Relaxed crystal structures

La15Ge9O (P63mc), relaxed in r2SCAN:
{"group": "P6_3mc", "cell": {"a": 15.453, "c": 7.052}, "sites": [["La", "6c", 0.0818, 0.9182, 0], ["La", "6c", 0.2542, 0.7458, 0.4214], ["La", "6c", 0.4123, 0.5877, 0.9721], ["La", "12d", 0.0195, 0.3445, 0.7128], ["Ge", "6c", 0.1327, 0.8673, 0.4392], ["Ge", "6c", 0.2, 0.8, 0.0002], ["Ge", "6c", 0.467, 0.533, 0.4443], ["O", "2b", "1/3", "2/3", 0.204]]}

La2GeTe (R-3m), relaxed in r2SCAN:
{"group": "R-3m", "cell": {"a": 4.505, "c": 22.555}, "sites": [["La", "6c", 0, 0, 0.2589], ["Ge", "3a", 0, 0, 0], ["Te", "3b", 0, 0, 0.5]]}

CsLa5Ge2Te4 (P-3m1), relaxed in r2SCAN:
{"group": "P-3m1", "cell": {"a": 4.609, "c": 23.761}, "sites": [["Cs", "1a", 0, 0, 0], ["Te", "2d", "1/3", "2/3", 0.1156], ["La", "2d", "2/3", "1/3", 0.1914], ["Ge", "2c", 0, 0, 0.2696], ["La", "2d", "1/3", "2/3", 0.3306], ["Te", "2d", "2/3", "1/3", 0.4222], ["La", "1b", 0, 0, 0.5]]}

CsLa5Ge2Te4 (P21/m), relaxed in r2SCAN:
{"group": "P2_1/m", "cell": {"a": 8.029, "b": 4.574, "c": 23.75, "beta": 90.57}, "sites": [["Cs", "2e", 0.2611, 0.25, -0.0016], ["Te", "2e", 0.5869, 0.25, 0.1193], ["La", "2e", 0.9343, 0.25, 0.1901], ["Ge", "2e", 0.2479, 0.25, 0.2684], ["La", "2e", 0.5569, 0.25, 0.3494], ["Te", "2e", 0.9165, 0.25, 0.4231], ["La", "2e", 0.2737, 0.25, 0.4976], ["Ge", "2e", 0.5822, 0.25, 0.5769], ["La", "2e", 0.8894, 0.25, 0.6569], ["Te", "2e", 0.2466, 0.25, 0.7292], ["La", "2e", 0.5944, 0.25, 0.8067], ["Te", "2e", 0.9171, 0.25, 0.8884]]}

CsLa7Ge3Te5 (P21/m), relaxed in r2SCAN:
{"group": "P2_1/m", "cell": {"a": 8.011, "b": 4.556, "c": 31.213, "beta": 85.72}, "sites": [["Cs", "2e", 0.2615, 0.25, -0.0012], ["Te", "2e", 0.5565, 0.25, 0.0911], ["La", "2e", 0.886, 0.25, 0.1454], ["Ge", "2e", 0.1797, 0.25, 0.2053], ["La", "2e", 0.4685, 0.25, 0.2673], ["Te", "2e", 0.8091, 0.25, 0.3237], ["La", "2e", 0.1477, 0.25, 0.3805], ["Ge", "2e", 0.436, 0.25, 0.4413], ["La", "2e", 0.7245, 0.25, 0.5021], ["Te", "2e", 0.0632, 0.25, 0.5588], ["La", "2e", 0.4017, 0.25, 0.6156], ["Ge", "2e", 0.6899, 0.25, 0.6764], ["La", "2e", 0.9769, 0.25, 0.7376], ["Te", "2e", 0.3155, 0.25, 0.7929], ["La", "2e", 0.6435, 0.25, 0.8521], ["Te", "2e", 0.9454, 0.25, 0.9147]]}

Na2La4Ge2Te3 (P-3m1), relaxed in r2SCAN:
{"group": "P-3m1", "cell": {"a": 4.607, "c": 19.328}, "sites": [["Te", "1a", 0, 0, 0], ["La", "2d", "1/3", "2/3", 0.1057], ["Ge", "2d", "2/3", "1/3", 0.191], ["La", "2c", 0, 0, 0.2759], ["Te", "2d", "1/3", "2/3", 0.3825], ["Na", "2d", "2/3", "1/3", 0.449]]}

KNaLa4Ge2Te3 (P3m1), relaxed in r2SCAN:
{"group": "P3m1", "cell": {"a": 4.629, "c": 20.298}, "sites": [["Te", "1a", 0, 0, 0], ["La", "1b", "1/3", "2/3", 0.1023], ["Ge", "1c", "2/3", "1/3", 0.1805], ["La", "1a", 0, 0, 0.264], ["Te", "1b", "1/3", "2/3", 0.3613], ["K", "1c", "2/3", "1/3", 0.4538], ["Na", "1b", "1/3", "2/3", 0.5828], ["Te", "1c", "2/3", "1/3", 0.6368], ["La", "1a", 0, 0, 0.7413], ["Ge", "1b", "1/3", "2/3", 0.8189], ["La", "1c", "2/3", "1/3", 0.9023]]}

KNaLa14Ge7Te8 (R3m), relaxed in r2SCAN:
{"group": "R3m", "cell": {"a": 4.544, "c": 173.839}, "sites": [["Ge", "3a", 0, 0, 0], ["La", "3a", 0, 0, 0.3429], ["Te", "3a", 0, 0, 0.6881], ["La", "3a", 0, 0, 0.0334], ["Ge", "3a", 0, 0, 0.3763], ["La", "3a", 0, 0, 0.7192], ["Te", "3a", 0, 0, 0.0644], ["La", "3a", 0, 0, 0.4096], ["Ge", "3a", 0, 0, 0.7525], ["La", "3a", 0, 0, 0.0955], ["Te", "3a", 0, 0, 0.4406], ["La", "3a", 0, 0, 0.7859], ["Ge", "3a", 0, 0, 0.1288], ["La", "3a", 0, 0, 0.4719], ["Te", "3a", 0, 0, 0.8169], ["K", "3a", 0, 0, 0.1612], ["La", "3a", 0, 0, 0.6571], ["Te", "3a", 0, 0, 0.3119], ["La", "3a", 0, 0, 0.9667], ["Ge", "3a", 0, 0, 0.6237], ["La", "3a", 0, 0, 0.2809], ["Te", "3a", 0, 0, 0.9356], ["La", "3a", 0, 0, 0.5905], ["Ge", "3a", 0, 0, 0.2475], ["La", "3a", 0, 0, 0.9047], ["Te", "3a", 0, 0, 0.5594], ["La", "3a", 0, 0, 0.2143], ["Ge", "3a", 0, 0, 0.8712], ["La", "3a", 0, 0, 0.5286], ["Te", "3a", 0, 0, 0.1829], ["Na", "3a", 0, 0, 0.8428]]}

KNaLa4Ge2Te3 (P3m1), relaxed in PBEsol:
{"group": "P3m1", "cell": {"a": 4.558, "c": 20.013}, "sites": [["Te", "1a", 0, 0, 0], ["La", "1b", "1/3", "2/3", 0.0983], ["Ge", "1c", "2/3", "1/3", 0.1784], ["La", "1a", 0, 0, 0.2618], ["Te", "1b", "1/3", "2/3", 0.3578], ["K", "1c", "2/3", "1/3", 0.4522], ["Na", "1b", "1/3", "2/3", 0.5824], ["Te", "1c", "2/3", "1/3", 0.6403], ["La", "1a", 0, 0, 0.7417], ["Ge", "1b", "1/3", "2/3", 0.8203], ["La", "1c", "2/3", "1/3", 0.9038]]}

Na2La14Ge7Te8 (R-3m), relaxed in r2SCAN:
{"group": "R-3m", "cell": {"a": 4.54, "c": 170.744}, "sites": [["Ge", "3a", 0, 0, 0], ["La", "6c", 0, 0, 0.3431], ["Te", "6c", 0, 0, 0.6885], ["La", "6c", 0, 0, 0.034], ["Ge", "6c", 0, 0, 0.3771], ["La", "6c", 0, 0, 0.7202], ["Te", "6c", 0, 0, 0.0656], ["La", "6c", 0, 0, 0.4111], ["Ge", "6c", 0, 0, 0.7542], ["La", "6c", 0, 0, 0.0972], ["Te", "6c", 0, 0, 0.4427], ["La", "6c", 0, 0, 0.7881], ["Ge", "6c", 0, 0, 0.1313], ["La", "6c", 0, 0, 0.4743], ["Te", "6c", 0, 0, 0.8199], ["Na", "6c", 0, 0, 0.161]]}

KLiLa4Ge2Te3 (P3m1), relaxed in r2SCAN:
{"group": "P3m1", "cell": {"a": 4.579, "c": 20.486}, "sites": [["Te", "1a", 0, 0, 0], ["La", "1b", "1/3", "2/3", 0.1036], ["Ge", "1c", "2/3", "1/3", 0.1801], ["La", "1a", 0, 0, 0.2657], ["Te", "1b", "1/3", "2/3", 0.3606], ["K", "1c", "2/3", "1/3", 0.4595], ["Li", "1b", "1/3", "2/3", 0.6211], ["Te", "1c", "2/3", "1/3", 0.6346], ["La", "1a", 0, 0, 0.7441], ["Ge", "1b", "1/3", "2/3", 0.8189], ["La", "1c", "2/3", "1/3", 0.9044]]}

NaLa4InGe2Te3 (P3m1), relaxed in r2SCAN:
{"group": "P3m1", "cell": {"a": 4.519, "c": 21.314}, "sites": [["Te", "1a", 0, 0, 0], ["La", "1b", "1/3", "2/3", 0.0947], ["Ge", "1c", "2/3", "1/3", 0.1761], ["La", "1a", 0, 0, 0.2513], ["Te", "1b", "1/3", "2/3", 0.3538], ["In", "1c", "2/3", "1/3", 0.4343], ["Na", "1b", "1/3", "2/3", 0.5772], ["Te", "1c", "2/3", "1/3", 0.648], ["La", "1a", 0, 0, 0.7426], ["Ge", "1b", "1/3", "2/3", 0.8242], ["La", "1c", "2/3", "1/3", 0.9]]}

RbLa15Ge6Te12 (P-31m), relaxed in r2SCAN:
{"group": "P-31m", "cell": {"a": 7.862, "c": 24.047}, "sites": [["Rb", "1a", 0, 0, 0], ["Te", "6k", 0.3339, 0, 0.1117], ["La", "6k", 0.6665, 0, 0.1831], ["Te", "2e", 0, 0, 0.268], ["Te", "4h", "1/3", "2/3", 0.2681], ["La", "6k", 0.3333, 0, 0.3565], ["Ge", "6k", 0.6666, 0, 0.4238], ["La", "1b", 0, 0, 0.5], ["La", "2d", "1/3", "2/3", 0.5]]}

KNaLa16Ge8Te9 (P3m1), relaxed in r2SCAN:
{"group": "P3m1", "cell": {"a": 4.54, "c": 65.464}, "sites": [["Te", "1a", 0, 0, 0], ["La", "1b", "1/3", "2/3", 0.0316], ["Ge", "1c", "2/3", "1/3", 0.057], ["La", "1a", 0, 0, 0.0825], ["Te", "1b", "1/3", "2/3", 0.1141], ["La", "1c", "2/3", "1/3", 0.1457], ["Ge", "1a", 0, 0, 0.1711], ["La", "1b", "1/3", "2/3", 0.1966], ["Te", "1c", "2/3", "1/3", 0.2282], ["La", "1a", 0, 0, 0.2598], ["Ge", "1b", "1/3", "2/3", 0.2852], ["La", "1c", "2/3", "1/3", 0.3109], ["Te", "1a", 0, 0, 0.3423], ["La", "1b", "1/3", "2/3", 0.3741], ["Ge", "1c", "2/3", "1/3", 0.3993], ["La", "1a", 0, 0, 0.4254], ["Te", "1b", "1/3", "2/3", 0.4563], ["K", "1c", "2/3", "1/3", 0.4854], ["Na", "1b", "1/3", "2/3", 0.5251], ["Te", "1c", "2/3", "1/3", 0.5432], ["La", "1a", 0, 0, 0.5759], ["Ge", "1b", "1/3", "2/3", 0.6006], ["La", "1c", "2/3", "1/3", 0.6266], ["Te", "1a", 0, 0, 0.6578], ["La", "1b", "1/3", "2/3", 0.6897], ["Ge", "1c", "2/3", "1/3", 0.7148], ["La", "1a", 0, 0, 0.7404], ["Te", "1b", "1/3", "2/3", 0.7718], ["La", "1c", "2/3", "1/3", 0.8035], ["Ge", "1a", 0, 0, 0.8289], ["La", "1b", "1/3", "2/3", 0.8544], ["Te", "1c", "2/3", "1/3", 0.8859], ["La", "1a", 0, 0, 0.9175], ["Ge", "1b", "1/3", "2/3", 0.943], ["La", "1c", "2/3", "1/3", 0.9684]]}

Na2La14Ge7Te8 (C2/m), relaxed in r2SCAN:
{"group": "C2/m", "cell": {"a": 15.529, "b": 9.039, "c": 15.268, "beta": 100.03}, "sites": [["Ge", "2b", 0, 0.5, 0], ["Ge", "4e", 0.25, 0.25, 0], ["Na", "4i", 0.1969, 0, 0.1193], ["La", "4i", 0.687, 0, 0.1123], ["La", "8j", 0.4277, 0.2295, 0.1195], ["Te", "4i", 0.3739, 0, 0.2564], ["Te", "4i", 0.8757, 0, 0.247], ["Te", "8j", 0.6211, 0.2509, 0.2473], ["La", "4i", 0.5658, 0, 0.3891], ["La", "4i", 0.0642, 0, 0.3872], ["La", "8j", 0.8128, 0.2475, 0.3892], ["Ge", "4i", 0.7501, 0, 0.5011], ["Ge", "4h", 0, 0.2489, 0.5]]}
